Relaxed structures: La0.5Bi0.5LuO3/KTa0.5Sb0.5O3 on SrZr0.5Sn0.5O3(001)

Each layer is strained to the substrate's lattice, and an alloy is one ordered cell. In a superlattice, the layers' middles were held while the interfaces relaxed.

Bulk La0.5Bi0.5LuO3, strained in its (001) plane, started from a⁻a⁻c⁺ tilts (La0.5Bi0.5LuO3), relaxed in r2SCAN:
{"group": "P2_1/m", "cell": {"a": 5.768, "b": 8.534, "c": 5.768, "beta": 90.0}, "sites": [["Bi", "2e", 0.0139, 0.25, 0.5322], ["La", "2e", 0.4911, 0.25, 0.0422], ["Lu", "2a", 0, 0, 0], ["Lu", "2d", 0.5, 0, 0.5], ["O", "2e", 0.1121, 0.75, 0.0386], ["O", "2e", 0.3705, 0.75, 0.5388], ["O", "4f", 0.189, 0.0744, 0.311], ["O", "4f", 0.3214, 0.0516, 0.8181]]}

Bulk La0.5Bi0.5LuO3, strained in its (001) plane, started from a⁻a⁻c⁻ tilts (La0.5Bi0.5LuO3), relaxed in r2SCAN:
{"group": "Pmma", "cell": {"a": 8.628, "b": 5.768, "c": 5.768}, "sites": [["Bi", "2f", 0.25, 0.5, 0.0436], ["La", "2e", 0.25, 0, 0.4802], ["Lu", "2a", 0, 0, 0], ["Lu", "2d", 0, 0.5, 0.5], ["O", "2e", 0.25, 0, 0.8758], ["O", "2f", 0.25, 0.5, 0.6303], ["O", "8l", 0.0796, 0.2502, 0.2505]]}

Bulk KTa0.5Sb0.5O3, strained in its (001) plane, started from a⁻a⁻c⁻ tilts (KTa0.5Sb0.5O3), relaxed in r2SCAN:
{"group": "I4/mmm", "cell": {"a": 5.768, "c": 7.874}, "sites": [["K", "4d", 0, 0.5, 0.25], ["O", "4e", 0, 0, 0.2502], ["O", "8h", 0.2491, 0.2491, 0], ["Sb", "2b", 0, 0, 0.5], ["Ta", "2a", 0, 0, 0]]}

A superlattice of the two layers (6 Bi, 11 K, 7 La, 13 Lu, 72 O, 5 Sb and 6 Ta atoms), relaxed in r2SCAN:
120
Lattice="5.768 0 0 0 5.768 0 -0.0005 0 49.3892" pbc="T T T"
O 0.121 0.017 1.891
K 0.005 2.844 2.039
O 2.794 2.877 2.038
K 2.873 5.74 2.034
O 4.338 1.427 3.903
Ta 2.874 2.869 3.929
O 4.339 4.324 3.896
Sb 0.009 5.756 3.93
O 1.448 1.424 3.969
O 1.439 4.319 3.964
O 2.901 2.882 5.924
K 5.764 2.88 5.917
K 2.891 5.761 5.917
O 5.754 5.764 5.904
Ta 0 0 7.874
O 1.437 1.437 7.874
O 4.331 1.437 7.874
Sb 2.884 2.884 7.874
O 1.437 4.331 7.874
O 4.331 4.331 7.874
O 0 0 9.845
K 2.884 0 9.843
K 0 2.884 9.843
O 2.884 2.884 9.841
Sb 0 0 11.811
O 1.447 1.447 11.812
O 4.321 1.447 11.811
Ta 2.884 2.884 11.811
O 1.447 4.321 11.812
O 4.321 4.321 11.811
O 0 0 13.778
K 2.884 0 13.78
K 0 2.884 13.78
O 2.884 2.884 13.782
Ta 0.004 0.005 15.739
O 1.423 1.436 15.723
Sb 2.876 2.889 15.743
O 1.424 4.338 15.727
O 4.327 1.439 15.764
O 4.324 4.336 15.769
O 0.061 0.006 17.734
K 2.861 0.028 17.679
K 0.005 2.889 17.696
O 2.786 2.879 17.695
O 4.271 1.433 19.589
O 4.287 4.341 19.561
Sb 5.735 0.033 19.691
Ta 2.926 2.959 19.69
O 1.477 4.382 19.826
O 1.446 1.41 19.862
O 3.115 2.834 21.574
O 5.408 5.705 21.599
K 0.015 2.963 21.687
La 2.839 0.245 21.814
O 1.306 1.606 23.347
O 1.961 4.723 23.431
Lu 2.872 2.862 23.835
Lu 0.102 5.736 23.841
O 3.99 1.005 24.023
O 4.722 3.944 24.449
Bi 5.734 2.712 25.923
O 2.176 3.123 25.947
La 2.98 5.537 25.862
O 0.675 0.142 25.954
O 4.705 3.959 27.424
O 3.922 1.036 27.585
Lu 2.912 2.883 28.066
Lu 0.016 5.762 28.061
O 1.846 4.685 28.542
O 1.117 1.777 28.696
La 2.836 0.242 30.192
O 3.647 2.653 30.195
Bi 0.101 3.073 30.176
O 5.121 5.54 30.195
O 1.09 1.794 31.687
O 1.853 4.719 31.881
Lu -0.001 0 32.322
Lu 2.883 2.884 32.322
O 3.914 1.049 32.762
O 4.677 3.974 32.957
O 0.646 0.223 34.455
Bi 5.687 2.699 34.455
O 2.136 3.108 34.455
La 2.935 5.525 34.455
O 4.677 3.974 35.953
O 3.914 1.049 36.148
Lu -0.001 0 36.589
Lu 2.883 2.884 36.589
O 1.853 4.719 37.029
O 1.09 1.794 37.224
La 2.832 0.243 38.722
O 3.63 2.66 38.722
Bi 0.08 3.069 38.722
O 5.121 5.545 38.722
O 1.095 1.794 40.214
O 1.861 4.73 40.422
Lu 0.003 0.007 40.848
Lu 2.881 2.888 40.844
O 3.93 1.069 41.316
O 4.672 3.988 41.493
O 0.651 0.224 42.977
Bi 5.669 2.714 42.982
O 2.116 3.115 42.961
La 2.942 5.522 42.987
O 4.672 3.975 44.491
O 3.895 1.021 44.727
Lu 0.023 0.019 45.081
Lu 2.833 2.873 45.084
O 1.859 4.729 45.522
O 1.113 1.763 45.778
La 2.808 0.248 47.194
O 3.552 2.709 47.169
Bi 5.739 3.103 47.337
O 5.256 5.553 47.266
O 1.11 1.57 48.838
O 1.596 4.64 48.88
O 4.101 1.057 49.345
Lu 2.885 2.922 49.324
Ta 5.669 5.76 49.312
O 4.726 4.056 49.368
